Relaxed point defects in In4AsP3 (P-43m)

Each is one defect in a periodic cell, named by the atoms that it adds and removes. Nearby atoms may have rearranged, and its site needn't be the most stable one. Unless it was free, the lattice is the bulk crystal's, which may come from another functional.

One interstitial S atom (As6In24P18S, charge +2), loosely relaxed in HSE06:
49
Lattice="-5.934 -5.934 5.934 -5.934 5.934 5.934 -5.934 0 -11.8681" pbc="T T T"
In -7.338 1.434 -7.664
P -8.96 2.898 -6.32
P -8.867 -2.948 -5.99
As -11.801 0.082 -5.975
As -5.999 0.066 -5.911
In -10.306 -4.452 -4.545
In -13.312 -1.435 -4.469
In -7.484 -1.478 -4.444
In -10.314 1.584 -4.44
P -11.807 -2.97 -3.097
P -8.918 0.04 -2.98
P -3.003 0.038 -2.981
P -11.831 3.063 -3.049
P -6.022 -2.92 -2.93
P -5.859 2.901 -2.782
In -13.391 1.62 -1.665
In -10.329 -1.575 -1.605
In -4.44 -1.473 -1.53
In -7.504 1.462 -1.416
In -10.457 4.447 -1.423
In -7.45 -4.254 -1.302
As -11.977 -0.083 -0.155
As -5.934 -0.008 0.01
P -9.065 2.879 0.019
P -8.952 -2.828 0.107
S -14.101 -1.113 0.059
In -10.374 -4.396 1.489
In -4.413 1.51 1.466
In -7.567 4.419 1.471
In -7.431 -1.432 1.578
In -10.428 1.508 1.696
In -13.183 -1.195 2.369
P -6.05 2.911 2.823
P -2.977 -0.031 2.892
P -5.939 -2.944 2.962
P -8.938 -0.005 3.038
P -14.953 0.24 3.255
In -7.433 -4.411 4.402
In -4.422 -1.492 4.399
In -7.457 1.538 4.431
In -10.304 -1.501 4.575
P -8.936 2.981 5.89
P -8.827 -2.966 5.975
As -11.925 -0.002 5.964
In -7.458 4.446 7.339
In -10.388 1.547 7.408
P -8.897 0.034 8.818
In -10.536 -1.469 10.075
As -11.845 -0.018 11.791

One interstitial S atom (As6In24P18S, charge +1, atomic moments summing to 0.5 μB), loosely relaxed in HSE06:
49
Lattice="-5.934 -5.934 5.934 -5.934 5.934 5.934 -5.934 0 -11.8681" pbc="T T T"
In -7.412 1.442 -7.574
P -8.845 -2.79 -6.067
P -8.917 2.814 -6.089
As -5.901 0.075 -5.939
In -10.516 -4.02 -4.653
In -10.364 1.483 -4.455
In -7.416 -1.423 -4.426
In -13.327 4.414 -4.425
P -11.92 -2.841 -2.953
P -5.827 -2.793 -2.953
P -8.896 0.033 -2.967
P -11.905 2.88 -2.966
P -5.879 2.905 -2.954
P -2.862 0.053 -2.946
In -10.367 -1.418 -1.496
In -4.327 -1.382 -1.475
In -13.433 1.469 -1.511
In -7.439 1.509 -1.495
In -10.529 4.234 -1.324
In -7.205 -4.028 -1.224
As -17.722 0.014 0.038
As -11.909 0.023 0.039
As -5.925 0.034 0.014
P -8.933 -2.814 0.1
P -8.895 2.913 0.066
In -13.234 -1.838 1.268
In -10.271 -4.435 1.535
In -4.427 1.581 1.463
In -7.442 4.442 1.509
In -7.426 -1.404 1.584
In -10.393 1.502 1.584
S -14.372 1.122 2.626
P -15.069 -0.799 2.682
P -2.948 0.032 2.832
P -5.91 -2.919 2.959
P -8.903 0.055 3.021
P -5.931 2.996 2.956
In -4.409 -1.384 4.321
In -10.359 -1.48 4.4
In -7.432 1.565 4.437
In -7.364 -4.377 4.456
P -8.892 -2.924 5.903
As -11.871 0.016 5.925
As -5.94 0.016 5.896
P -8.878 3.008 5.934
In -7.487 -1.429 7.408
In -10.359 1.551 7.429
P -8.949 0.02 8.883
In -10.343 -1.51 10.342

One interstitial S atom (As6In24P18S), loosely relaxed in HSE06:
49
Lattice="-5.934 -5.934 5.934 -5.934 5.934 5.934 -5.934 0 -11.8681" pbc="T T T"
In -7.411 1.441 -7.547
P -8.933 2.83 -6.089
P -8.892 -2.911 -6.001
As -5.946 0.003 -5.939
In -10.492 -4.337 -4.603
In -10.368 1.487 -4.454
In -7.441 -1.517 -4.396
In -13.316 4.418 -4.445
P -11.857 -2.945 -2.981
P -14.815 -0.006 -2.965
P -8.899 0.018 -2.972
P -2.912 0.103 -3.017
P -11.866 2.924 -2.968
P -5.945 2.966 -2.966
P -5.76 -2.754 -2.903
In -10.359 -1.463 -1.508
In -4.276 -1.335 -1.462
In -13.375 1.492 -1.499
In -7.451 1.517 -1.503
In -10.397 4.349 -1.425
In -7.117 -4.022 -1.135
As -0.074 0.009 -0.123
As -11.901 -0.017 0.038
As -5.931 0.038 0.007
P -8.909 2.932 0.046
P -8.927 -2.827 0.117
In -13.402 -1.721 1.357
In -10.383 -4.41 1.494
In -4.427 1.558 1.474
In -7.462 4.43 1.52
In -7.437 -1.393 1.586
In -10.422 1.519 1.574
P -15.279 -0.476 2.503
S -14.04 1.227 2.699
P -5.896 -2.902 2.942
P -2.948 0.009 2.859
P -8.915 0.069 3.022
P -5.939 2.98 2.951
In -7.436 -4.331 4.364
In -10.38 -1.468 4.403
In -4.377 -1.44 4.37
In -7.429 1.553 4.452
P -8.909 -2.925 5.9
As -5.931 -0.005 5.901
P -8.882 3 5.946
As -11.83 -0.003 6.001
In -7.437 -1.492 7.418
In -10.316 1.526 7.473
In -10.361 -1.503 10.332

One interstitial S atom (As6In24P18S, charge -1, atomic moments summing to 0.4 μB), loosely relaxed in HSE06:
49
Lattice="-5.934 -5.934 5.934 -5.934 5.934 5.934 -5.934 0 -11.8681" pbc="T T T"
In -7.417 1.46 -7.543
P -8.933 2.848 -6.056
P -8.929 -2.944 -5.994
As -5.981 0.004 -5.944
In -10.478 -4.414 -4.575
In -7.482 -1.538 -4.419
In -10.375 1.478 -4.445
In -13.348 4.405 -4.44
P -5.693 -2.672 -3.052
P -11.862 -2.959 -3.005
P -8.91 0.006 -2.969
P -2.887 0.101 -3.043
P -11.868 2.934 -2.966
P -5.947 2.952 -2.983
In -10.387 -1.479 -1.509
In -4.271 -1.327 -1.49
In -13.4 1.495 -1.512
In -7.44 1.516 -1.516
In -10.403 4.375 -1.422
In -6.859 -3.772 -0.982
As -11.92 -0.004 0.015
As -5.947 0.015 -0.001
P -8.907 2.919 0.015
P -8.987 -2.831 0.102
In -13.402 -1.675 1.381
In -10.389 -4.418 1.473
In -10.416 1.513 1.54
In -4.448 1.544 1.458
In -7.448 4.376 1.513
In -7.488 -1.421 1.568
P -15.165 -0.345 2.615
P -5.903 -2.9 2.924
P -2.966 0.01 2.875
S -13.923 1.333 2.864
P -8.936 0.061 3.03
P -5.941 2.946 2.977
In -7.408 -4.346 4.347
In -10.377 -1.52 4.419
In -4.399 -1.458 4.375
In -7.451 1.541 4.464
As -6.015 5.908 5.815
P -8.884 -2.965 5.897
As -5.943 -0.013 5.91
P -8.908 2.994 5.943
As -11.868 -0.083 5.961
In -7.451 -1.503 7.422
In -10.39 1.493 7.406
P -8.904 -0.001 8.881
In -10.355 -1.513 10.328
